Relaxed structures from a DFT study of interstitial C at the metastable form of the coincidence interface of C54 TiSi2(001) with N-terminated TiN(111)

They can include metastable forms and reference structures, such as a clean host or a free molecule. Learned potentials proposed many of the starting structures, and made any amorphous part.

A slab (CN76Si80Ti97, net moment 1.4 μB), relaxed in r2SCAN with the first 59 atoms held:
254
Lattice="11.873 4.1324 0 2.3153 12.3972 0 0 0 33.23" pbc="T T F"
Ti 6.681 12.847 12.448
Ti 1.513 0.639 12.522
Ti 5.979 2.877 12.541
Ti 7.616 5.262 12.514
Ti 4.733 5.464 12.549
Ti 12.098 7.407 12.549
Ti 9.21 7.651 12.517
Ti 6.356 7.856 12.505
Ti 3.435 8.077 12.505
Ti 7.928 10.238 12.548
Ti 5.11 10.427 12.481
Ti 3.102 3.053 12.57
Ti 10.534 5.026 12.566
Ti 1.791 5.681 12.616
Ti 10.799 10.035 12.579
Ti 2.23 10.663 12.608
Ti 12.423 12.433 12.615
Ti 9.538 12.677 12.582
Ti 11.206 15.053 12.567
N 4.486 2.087 13.59
N 1.609 2.26 13.645
N 10.602 6.675 13.614
N 7.726 6.929 13.596
N 1.984 7.333 13.628
N 6.113 4.529 13.705
N 6.452 9.472 13.668
N 5.291 12.108 13.702
N 9.004 4.4 13.827
N 9.258 9.31 13.815
N 3.703 9.65 13.781
N 10.833 11.763 13.75
N 7.948 11.984 13.769
N 2.391 12.278 13.806
N 9.711 14.342 13.759
N 12.093 9.033 13.856
N 12.606 14.183 13.867
N 3.217 4.712 14.22
N 4.814 7.095 14.188
Si 4.128 8.533 15.147
Ti 4.155 11.219 15.131
Si 6.618 12.36 15.052
Ti 9.077 11.016 15.167
Si 8.97 5.514 15.3
Ti 6.744 7.011 15.324
Ti 11.276 15.274 15.314
Si 1.839 1.852 15.378
Ti 4.311 2.91 15.352
Si 6.627 4.293 15.409
Si 4.253 5.746 15.351
Ti 11.431 7.12 15.373
Si 9.136 8.355 15.383
Si 6.536 9.832 15.397
Si 11.361 12.067 15.446
Si 13.204 13.62 15.448
Si 9.004 14.188 15.393
Si 11.645 4.557 15.455
Ti 1.834 7.019 15.526
Si 11.561 9.672 15.485
Si 1.997 4.238 15.583
C 6.691 12.863 6.206
N 4.476 1.826 6.414
N 7.821 12.092 6.408
N 5.463 12.267 6.407
N 9.009 4.289 6.519
N 6.087 4.471 6.5
N 3.239 4.697 6.506
N 10.605 6.713 6.519
N 7.71 6.898 6.509
N 4.832 7.11 6.505
N 1.954 7.344 6.543
N 12.21 9.103 6.526
N 9.318 9.345 6.497
N 3.597 9.768 6.496
N 10.916 11.703 6.514
N 2.359 12.351 6.499
N 12.582 14.085 6.523
N 1.633 2.337 6.594
N 6.456 9.543 6.58
N 9.676 14.289 6.601
Ti 4.595 3.741 7.279
Ti 9.102 5.964 7.346
Ti 6.203 6.159 7.342
Ti 9.398 11.006 7.259
Ti 3.745 11.427 7.261
Ti 7.516 3.599 7.377
Ti 1.698 4.043 7.386
Ti 11.949 5.763 7.377
Ti 3.33 6.384 7.36
Ti 10.704 8.383 7.358
Ti 7.843 8.538 7.364
Ti 4.936 8.755 7.36
Ti 2.091 9.016 7.368
Ti 12.314 10.766 7.381
Ti 11.108 13.363 7.395
Ti 12.715 15.75 7.357
Ti 2.868 1.491 7.633
Ti 6.561 11.037 7.617
Ti 8.324 13.647 7.642
N 4.721 5.43 8.837
N 7.968 10.26 8.842
N 5.062 10.474 8.837
N 2.216 10.684 8.837
N 1.499 0.664 8.853
N 5.985 2.852 8.854
N 3.121 3.077 8.853
N 10.506 5.03 8.857
N 7.619 5.225 8.85
N 1.834 5.673 8.87
N 12.09 7.439 8.87
N 9.209 7.644 8.852
N 6.33 7.825 8.853
N 3.461 8.057 8.851
N 10.814 10.049 8.86
N 12.448 12.427 8.876
N 9.573 12.629 8.867
N 6.693 12.865 8.949
N 11.218 15.031 8.884
Ti 9.014 4.293 10.043
Ti 10.603 6.697 10.043
Ti 7.708 6.88 10.03
Ti 4.827 7.087 10.015
Ti 9.326 9.312 10.03
Ti 3.588 9.729 10.034
Ti 4.497 2.154 10.098
Ti 1.586 2.373 10.093
Ti 6.112 4.501 10.063
Ti 3.217 4.726 10.065
Ti 1.958 7.328 10.098
Ti 12.206 9.098 10.058
Ti 6.447 9.483 10.063
Ti 10.951 11.709 10.084
Ti 8.079 11.916 10.092
Ti 5.185 12.127 10.074
Ti 2.329 12.344 10.055
Ti 12.604 14.087 10.057
Ti 9.728 14.328 10.095
N 2.983 1.421 11.282
N 7.516 3.585 11.309
N 4.598 3.818 11.318
N 1.719 4.03 11.326
N 11.99 5.741 11.297
N 9.122 5.967 11.291
N 6.206 6.171 11.287
N 3.329 6.39 11.32
N 10.715 8.379 11.292
N 7.828 8.566 11.273
N 4.953 8.753 11.263
N 2.072 9.003 11.32
N 12.323 10.757 11.345
N 9.441 10.98 11.33
N 6.577 11.162 11.252
N 3.697 11.379 11.305
N 11.084 13.378 11.337
N 8.203 13.601 11.288
N 12.711 15.747 11.321
Ti 3.023 9.06 17.382
Ti 7.815 9.075 17.434
Si 7.787 11.818 17.414
Ti 10.166 13.202 17.436
Ti 5.475 13.253 17.373
Si 7.786 3.54 17.549
Ti 5.463 4.987 17.495
Ti 10.212 4.958 17.458
Si 5.425 7.712 17.493
Si 10.203 10.435 17.532
Si 5.449 10.573 17.468
Si 3.002 11.779 17.457
Si 12.568 14.672 17.52
Si 5.505 2.248 17.585
Si 0.79 2.28 17.61
Si 3.118 3.591 17.601
Si 3.147 6.327 17.568
Si 7.91 6.379 17.555
Si 10.184 7.669 17.575
Ti 12.63 9.092 17.647
Si 12.511 11.764 17.693
Ti 0.722 0.796 19.624
Si 3.136 2.186 19.649
Si 10.154 3.593 19.631
Si 10.238 6.338 19.646
Si 3.044 7.727 19.627
Si 7.808 7.708 19.638
Ti 5.451 9.112 19.599
Si 3.117 10.463 19.577
Si 7.849 10.497 19.578
Si 10.155 11.819 19.627
Si 5.391 11.856 19.575
Ti 7.795 13.206 19.65
Si 0.7 3.548 19.732
Si 5.447 3.556 19.692
Ti 3.111 4.966 19.719
Ti 7.833 4.954 19.676
Si 5.514 6.379 19.651
Ti 10.212 9.085 19.689
Ti 12.556 13.247 19.68
Si 10.201 14.598 19.662
Si 12.612 10.481 19.754
Si 4.219 9.767 21.723
Ti 6.602 11.153 21.716
Si 4.273 12.544 21.738
Ti 13.749 15.283 21.678
Si 4.264 1.498 21.83
Ti 1.927 2.879 21.82
Ti 6.696 2.91 21.844
Si 9.09 4.287 21.778
Si 6.59 5.611 21.831
Si 1.876 5.651 21.838
Si 11.399 5.679 21.752
Ti 4.243 7.008 21.767
Ti 9.037 7.046 21.774
Si 1.908 8.396 21.82
Si 6.666 8.431 21.765
Si 8.956 9.793 21.772
Ti 11.355 11.164 21.827
Si 9.036 12.545 21.78
Si 11.329 13.862 21.836
Si 4.322 4.249 21.877
Si 11.399 8.455 21.86
Si 11.437 4.245 23.729
Si 4.412 8.395 23.822
Si 13.659 14.011 23.819
Si 1.74 4.318 23.898
Si 9.094 5.606 23.934
Si 4.372 5.665 23.899
Ti 6.691 7.037 23.94
Si 8.813 8.51 23.88
Ti 4.226 11.156 23.889
Si 6.592 12.442 23.89
Si 8.698 13.769 23.892
Ti 11.379 15.288 23.936
Si 1.788 1.366 23.98
Ti 1.979 7.039 24.026
Ti 11.333 7.091 23.978
Si 6.626 9.781 23.95
Si 11.573 9.79 23.994
Ti 8.998 11.136 23.953
Si 11.598 12.452 24.012
Ti 4.14 2.896 24.096
Si 6.886 4.475 24.113
Si 3.225 9.298 25.69
Si 10.064 9.31 25.715
Si 10.034 12.883 25.669
Si 2.91 5.07 25.824
Si 1.561 2.772 25.946
Ti 10.939 5.189 25.886
Si 9.178 7.059 25.895
Ti 6.613 2.775 25.973
Si 5.594 10.527 26.015
Ti 5.576 13.202 25.998
Ti 12.412 13.951 25.998
Ti 5.5 5.233 26.093
Si 5.39 7.975 26.055
Si 8.78 3.962 26.359
Si 4.177 3.118 26.733

A slab (CN76Si80Ti97, net moment 1.4 μB), relaxed in r2SCAN with the first 59 atoms held:
254
Lattice="11.873 4.1324 0 2.3153 12.3972 0 0 0 33.23" pbc="T T F"
Ti 6.681 12.847 12.448
Ti 1.513 0.639 12.522
Ti 5.979 2.877 12.541
Ti 7.616 5.262 12.514
Ti 4.733 5.464 12.549
Ti 12.098 7.407 12.549
Ti 9.21 7.651 12.517
Ti 6.356 7.856 12.505
Ti 3.435 8.077 12.505
Ti 7.928 10.238 12.548
Ti 5.11 10.427 12.481
Ti 3.102 3.053 12.57
Ti 10.534 5.026 12.566
Ti 1.791 5.681 12.616
Ti 10.799 10.035 12.579
Ti 2.23 10.663 12.608
Ti 12.423 12.433 12.615
Ti 9.538 12.677 12.582
Ti 11.206 15.053 12.567
N 4.486 2.087 13.59
N 1.609 2.26 13.645
N 10.602 6.675 13.614
N 7.726 6.929 13.596
N 1.984 7.333 13.628
N 6.113 4.529 13.705
N 6.452 9.472 13.668
N 5.291 12.108 13.702
N 9.004 4.4 13.827
N 9.258 9.31 13.815
N 3.703 9.65 13.781
N 10.833 11.763 13.75
N 7.948 11.984 13.769
N 2.391 12.278 13.806
N 9.711 14.342 13.759
N 12.093 9.033 13.856
N 12.606 14.183 13.867
N 3.217 4.712 14.22
N 4.814 7.095 14.188
Si 4.128 8.533 15.147
Ti 4.155 11.219 15.131
Si 6.618 12.36 15.052
Ti 9.077 11.016 15.167
Si 8.97 5.514 15.3
Ti 6.744 7.011 15.324
Ti 11.276 15.274 15.314
Si 1.839 1.852 15.378
Ti 4.311 2.91 15.352
Si 6.627 4.293 15.409
Si 4.253 5.746 15.351
Ti 11.431 7.12 15.373
Si 9.136 8.355 15.383
Si 6.536 9.832 15.397
Si 11.361 12.067 15.446
Si 13.204 13.62 15.448
Si 9.004 14.188 15.393
Si 11.645 4.557 15.455
Ti 1.834 7.019 15.526
Si 11.561 9.672 15.485
Si 1.997 4.238 15.583
C 3.75 12.346 5.963
N 4.954 12.183 6.212
N 2.537 12.365 6.21
N 4.444 2.12 6.541
N 9.041 4.287 6.515
N 6.117 4.515 6.511
N 3.228 4.747 6.525
N 10.643 6.68 6.548
N 7.738 6.909 6.512
N 4.84 7.126 6.512
N 1.95 7.347 6.536
N 12.207 9.104 6.53
N 9.333 9.314 6.506
N 6.443 9.55 6.503
N 10.941 11.705 6.53
N 8.017 11.916 6.501
N 12.578 14.113 6.533
N 9.679 14.305 6.516
N 1.607 2.369 6.582
N 3.566 9.774 6.641
Ti 7.491 3.576 7.349
Ti 6.23 6.185 7.344
Ti 7.841 8.58 7.34
Ti 9.433 10.98 7.346
Ti 6.572 11.168 7.333
Ti 4.611 3.823 7.362
Ti 1.721 4.067 7.388
Ti 9.104 5.969 7.362
Ti 3.336 6.41 7.37
Ti 10.709 8.386 7.363
Ti 4.961 8.759 7.371
Ti 2.046 8.975 7.404
Ti 12.312 10.764 7.385
Ti 11.051 13.366 7.368
Ti 8.174 13.593 7.357
Ti 12.659 15.73 7.378
Ti 2.992 1.518 7.481
Ti 11.979 5.862 7.497
Ti 3.665 11.234 7.768
N 10.521 5.014 8.848
N 6.326 7.846 8.848
N 7.933 10.264 8.81
N 6.664 12.861 8.835
N 11.22 15.041 8.834
N 1.49 0.66 8.865
N 6.005 2.853 8.853
N 3.106 3.073 8.855
N 7.628 5.241 8.856
N 4.724 5.451 8.871
N 1.835 5.671 8.887
N 12.096 7.426 8.855
N 9.211 7.644 8.86
N 3.45 8.05 8.888
N 10.821 10.034 8.881
N 5.083 10.462 8.859
N 2.172 10.674 8.887
N 12.449 12.421 8.89
N 9.576 12.648 8.862
Ti 4.52 2.161 10.045
Ti 9.009 4.316 10.043
Ti 7.704 6.897 10.029
Ti 4.826 7.104 10.033
Ti 9.323 9.318 10.027
Ti 6.429 9.529 10.018
Ti 8.083 11.932 10.019
Ti 9.724 14.334 10.029
Ti 1.603 2.343 10.094
Ti 6.116 4.52 10.071
Ti 3.226 4.725 10.073
Ti 10.583 6.694 10.059
Ti 1.954 7.313 10.099
Ti 12.212 9.073 10.066
Ti 3.564 9.708 10.104
Ti 10.956 11.701 10.093
Ti 5.194 12.158 10.066
Ti 12.6 14.083 10.075
Ti 14.179 16.491 10.124
N 6.585 11.175 11.237
N 2.999 1.425 11.276
N 7.51 3.576 11.293
N 4.604 3.812 11.311
N 1.724 4.022 11.323
N 11.993 5.752 11.306
N 9.113 5.972 11.297
N 6.207 6.178 11.288
N 3.329 6.384 11.326
N 10.708 8.385 11.293
N 7.818 8.579 11.264
N 4.965 8.758 11.276
N 2.059 8.992 11.346
N 12.32 10.751 11.347
N 9.431 10.985 11.313
N 3.704 11.384 11.317
N 11.067 13.376 11.327
N 8.205 13.601 11.261
N 12.699 15.745 11.334
Ti 3.023 9.06 17.382
Ti 7.815 9.077 17.434
Si 7.787 11.819 17.414
Ti 10.166 13.203 17.437
Ti 5.474 13.253 17.372
Ti 5.463 4.987 17.495
Ti 10.212 4.959 17.458
Si 5.424 7.713 17.491
Si 10.204 10.436 17.533
Si 5.449 10.573 17.468
Si 3.002 11.779 17.457
Si 12.567 14.672 17.521
Si 5.505 2.249 17.585
Si 0.79 2.28 17.61
Si 7.787 3.541 17.551
Si 3.118 3.591 17.601
Si 3.147 6.327 17.568
Si 7.91 6.379 17.555
Si 10.186 7.669 17.575
Ti 12.629 9.092 17.647
Si 12.51 11.765 17.692
Ti 0.721 0.796 19.623
Si 3.135 2.186 19.649
Si 10.153 3.593 19.63
Si 10.237 6.338 19.646
Si 3.042 7.728 19.627
Si 7.807 7.709 19.637
Ti 5.45 9.113 19.599
Si 3.116 10.463 19.577
Si 7.848 10.497 19.578
Si 10.154 11.82 19.627
Si 5.39 11.856 19.575
Ti 7.794 13.207 19.65
Si 0.699 3.548 19.732
Si 5.446 3.556 19.692
Ti 3.11 4.967 19.719
Ti 7.832 4.955 19.677
Si 5.513 6.379 19.651
Ti 10.211 9.085 19.69
Ti 12.555 13.247 19.681
Si 10.2 14.598 19.663
Si 12.611 10.482 19.754
Si 4.218 9.767 21.723
Ti 6.601 11.154 21.715
Si 4.272 12.545 21.738
Ti 13.748 15.284 21.677
Si 4.263 1.498 21.83
Ti 1.926 2.879 21.82
Ti 6.694 2.91 21.845
Si 9.089 4.287 21.777
Si 6.59 5.612 21.831
Si 1.875 5.651 21.838
Si 11.398 5.68 21.752
Ti 4.242 7.008 21.767
Ti 9.036 7.047 21.773
Si 1.907 8.397 21.82
Si 6.665 8.432 21.764
Si 8.955 9.794 21.772
Ti 11.354 11.165 21.827
Si 9.035 12.546 21.78
Si 11.328 13.863 21.837
Si 4.321 4.249 21.877
Si 11.398 8.456 21.859
Si 11.436 4.246 23.728
Si 4.41 8.394 23.822
Si 13.659 14.011 23.819
Si 1.739 4.318 23.899
Si 9.092 5.605 23.932
Si 4.371 5.666 23.898
Ti 6.691 7.038 23.94
Si 8.813 8.511 23.878
Ti 4.225 11.157 23.889
Si 6.591 12.441 23.889
Si 8.695 13.769 23.893
Ti 11.378 15.289 23.938
Si 1.787 1.366 23.98
Ti 1.977 7.04 24.025
Ti 11.331 7.091 23.977
Si 6.625 9.782 23.951
Si 11.571 9.79 23.994
Ti 8.996 11.137 23.953
Si 11.597 12.453 24.012
Ti 4.139 2.897 24.096
Si 6.883 4.475 24.111
Si 3.225 9.297 25.689
Si 10.063 9.308 25.715
Si 10.033 12.886 25.669
Si 2.91 5.076 25.823
Si 1.559 2.772 25.945
Ti 10.936 5.19 25.884
Si 9.172 7.058 25.893
Ti 6.61 2.777 25.972
Si 5.596 10.531 26.015
Ti 5.577 13.205 25.998
Ti 12.413 13.95 25.999
Ti 5.5 5.237 26.092
Si 5.395 7.98 26.054
Si 8.78 3.959 26.363
Si 4.175 3.123 26.732

A slab (CN76Si80Ti97, net moment 1.4 μB), relaxed in r2SCAN with the first 59 atoms held:
254
Lattice="11.873 4.1324 0 2.3153 12.3972 0 0 0 33.23" pbc="T T F"
Ti 6.681 12.847 12.448
Ti 1.513 0.639 12.522
Ti 5.979 2.877 12.541
Ti 7.616 5.262 12.514
Ti 4.733 5.464 12.549
Ti 12.098 7.407 12.549
Ti 9.21 7.651 12.517
Ti 6.356 7.856 12.505
Ti 3.435 8.077 12.505
Ti 7.928 10.238 12.548
Ti 5.11 10.427 12.481
Ti 3.102 3.053 12.57
Ti 10.534 5.026 12.566
Ti 1.791 5.681 12.616
Ti 10.799 10.035 12.579
Ti 2.23 10.663 12.608
Ti 12.423 12.433 12.615
Ti 9.538 12.677 12.582
Ti 11.206 15.053 12.567
N 4.486 2.087 13.59
N 1.609 2.26 13.645
N 10.602 6.675 13.614
N 7.726 6.929 13.596
N 1.984 7.333 13.628
N 6.113 4.529 13.705
N 6.452 9.472 13.668
N 5.291 12.108 13.702
N 9.004 4.4 13.827
N 9.258 9.31 13.815
N 3.703 9.65 13.781
N 10.833 11.763 13.75
N 7.948 11.984 13.769
N 2.391 12.278 13.806
N 9.711 14.342 13.759
N 12.093 9.033 13.856
N 12.606 14.183 13.867
N 3.217 4.712 14.22
N 4.814 7.095 14.188
Si 4.128 8.533 15.147
Ti 4.155 11.219 15.131
Si 6.618 12.36 15.052
Ti 9.077 11.016 15.167
Si 8.97 5.514 15.3
Ti 6.744 7.011 15.324
Ti 11.276 15.274 15.314
Si 1.839 1.852 15.378
Ti 4.311 2.91 15.352
Si 6.627 4.293 15.409
Si 4.253 5.746 15.351
Ti 11.431 7.12 15.373
Si 9.136 8.355 15.383
Si 6.536 9.832 15.397
Si 11.361 12.067 15.446
Si 13.204 13.62 15.448
Si 9.004 14.188 15.393
Si 11.645 4.557 15.455
Ti 1.834 7.019 15.526
Si 11.561 9.672 15.485
Si 1.997 4.238 15.583
C 3.217 4.732 5.079
N 3.222 4.74 6.275
N 4.498 2.162 6.547
N 8.99 4.297 6.517
N 10.601 6.695 6.522
N 7.706 6.902 6.517
N 9.34 9.302 6.514
N 6.453 9.52 6.499
N 3.566 9.735 6.517
N 10.971 11.684 6.543
N 8.082 11.915 6.505
N 5.191 12.15 6.506
N 2.308 12.35 6.514
N 12.568 14.082 6.53
N 9.699 14.301 6.527
N 1.607 2.384 6.556
N 6.08 4.5 6.555
N 4.801 7.109 6.553
N 1.98 7.327 6.574
N 12.243 9.073 6.571
Ti 9.093 5.964 7.348
Ti 7.831 8.577 7.337
Ti 4.956 8.815 7.345
Ti 6.572 11.192 7.323
Ti 3.69 11.408 7.338
Ti 2.987 1.4 7.363
Ti 7.505 3.567 7.362
Ti 11.963 5.735 7.362
Ti 6.218 6.188 7.371
Ti 10.694 8.351 7.365
Ti 2.067 9.032 7.381
Ti 12.325 10.753 7.411
Ti 9.451 10.964 7.352
Ti 11.071 13.353 7.373
Ti 8.202 13.566 7.351
Ti 12.682 15.751 7.356
Ti 4.692 3.731 7.478
Ti 1.626 3.965 7.492
Ti 3.337 6.51 7.491
N 5.987 2.858 8.848
N 5.069 10.458 8.845
N 1.496 0.675 8.868
N 3.106 3.095 8.865
N 10.499 5.026 8.872
N 7.619 5.24 8.873
N 4.707 5.452 8.88
N 1.852 5.668 8.891
N 12.109 7.43 8.86
N 9.226 7.64 8.869
N 6.335 7.839 8.863
N 3.451 8.052 8.861
N 10.836 10.034 8.905
N 7.961 10.245 8.857
N 2.188 10.668 8.874
N 12.444 12.418 8.905
N 9.573 12.643 8.878
N 6.688 12.864 8.862
N 11.194 15.033 8.885
Ti 9.005 4.3 10.039
Ti 10.624 6.694 10.041
Ti 7.72 6.894 10.026
Ti 9.34 9.306 10.036
Ti 6.453 9.511 10.02
Ti 3.568 9.713 10.042
Ti 8.075 11.911 10.015
Ti 5.18 12.116 9.99
Ti 9.684 14.324 10.042
Ti 4.483 2.147 10.055
Ti 1.615 2.339 10.074
Ti 6.113 4.53 10.094
Ti 3.227 4.741 10.08
Ti 4.847 7.111 10.06
Ti 1.943 7.325 10.121
Ti 12.22 9.104 10.099
Ti 10.952 11.704 10.091
Ti 2.313 12.327 10.061
Ti 12.575 14.08 10.072
N 6.577 11.174 11.229
N 2.991 1.405 11.267
N 7.509 3.576 11.3
N 4.599 3.807 11.316
N 1.728 4.015 11.326
N 11.998 5.735 11.292
N 9.125 5.968 11.292
N 6.213 6.179 11.298
N 3.329 6.391 11.334
N 10.717 8.375 11.301
N 7.828 8.577 11.267
N 4.96 8.774 11.258
N 2.066 9.008 11.33
N 9.43 10.985 11.322
N 3.704 11.381 11.293
N 11.061 13.378 11.329
N 8.194 13.594 11.266
N 12.706 15.746 11.324
N 12.317 10.76 11.361
Ti 3.023 9.059 17.381
Ti 7.815 9.075 17.434
Si 7.787 11.817 17.413
Ti 10.166 13.202 17.436
Ti 5.475 13.252 17.372
Si 7.787 3.54 17.55
Ti 5.463 4.987 17.495
Ti 10.212 4.957 17.458
Si 5.426 7.711 17.493
Si 10.204 10.435 17.532
Si 5.45 10.572 17.468
Si 3.003 11.778 17.456
Si 12.567 14.672 17.521
Si 5.505 2.247 17.585
Si 0.789 2.279 17.61
Si 3.119 3.589 17.601
Si 3.148 6.326 17.568
Si 7.91 6.378 17.555
Si 10.186 7.668 17.574
Ti 12.629 9.091 17.646
Si 12.51 11.763 17.693
Ti 0.723 0.795 19.623
Si 3.136 2.185 19.648
Si 10.154 3.593 19.63
Si 10.238 6.337 19.645
Si 3.044 7.726 19.627
Si 7.808 7.707 19.637
Ti 5.451 9.112 19.599
Si 3.117 10.462 19.577
Si 7.849 10.496 19.578
Si 10.155 11.819 19.626
Si 5.391 11.855 19.575
Ti 7.795 13.205 19.649
Si 0.7 3.547 19.732
Si 5.447 3.555 19.692
Ti 3.111 4.965 19.718
Ti 7.833 4.954 19.676
Si 5.514 6.378 19.652
Ti 10.212 9.084 19.69
Ti 12.556 13.246 19.68
Si 10.201 14.597 19.662
Si 12.612 10.481 19.754
Si 4.218 9.766 21.722
Ti 6.602 11.152 21.716
Si 4.273 12.543 21.738
Ti 13.749 15.282 21.677
Si 4.264 1.497 21.83
Ti 1.927 2.877 21.819
Ti 6.696 2.909 21.844
Si 9.09 4.286 21.778
Si 1.876 5.649 21.838
Si 6.59 5.61 21.831
Si 11.399 5.678 21.751
Ti 4.242 7.007 21.767
Ti 9.037 7.045 21.773
Si 1.908 8.396 21.82
Si 6.666 8.431 21.765
Si 8.956 9.792 21.772
Ti 11.355 11.163 21.827
Si 9.036 12.544 21.78
Si 11.329 13.861 21.836
Si 4.322 4.248 21.877
Si 11.399 8.454 21.86
Si 11.437 4.245 23.728
Si 4.412 8.394 23.821
Si 13.658 14.009 23.818
Si 1.739 4.316 23.897
Si 9.094 5.605 23.934
Si 4.372 5.664 23.899
Ti 6.691 7.037 23.94
Si 8.816 8.509 23.88
Ti 4.225 11.155 23.889
Si 6.592 12.441 23.889
Si 8.697 13.768 23.891
Ti 11.379 15.287 23.936
Si 1.788 1.365 23.98
Ti 1.979 7.038 24.025
Ti 11.333 7.089 23.977
Si 6.626 9.781 23.95
Si 11.572 9.789 23.995
Ti 8.998 11.136 23.953
Si 11.598 12.451 24.013
Ti 4.139 2.895 24.097
Si 6.885 4.474 24.113
Si 3.225 9.296 25.689
Si 10.062 9.312 25.716
Si 10.034 12.883 25.668
Si 2.909 5.068 25.823
Si 1.561 2.772 25.945
Ti 10.939 5.187 25.885
Si 9.182 7.06 25.896
Ti 6.612 2.774 25.972
Si 5.595 10.526 26.015
Ti 5.576 13.202 25.998
Ti 12.413 13.951 25.998
Ti 5.498 5.232 26.092
Si 5.388 7.972 26.055
Si 8.778 3.962 26.359
Si 4.176 3.118 26.733
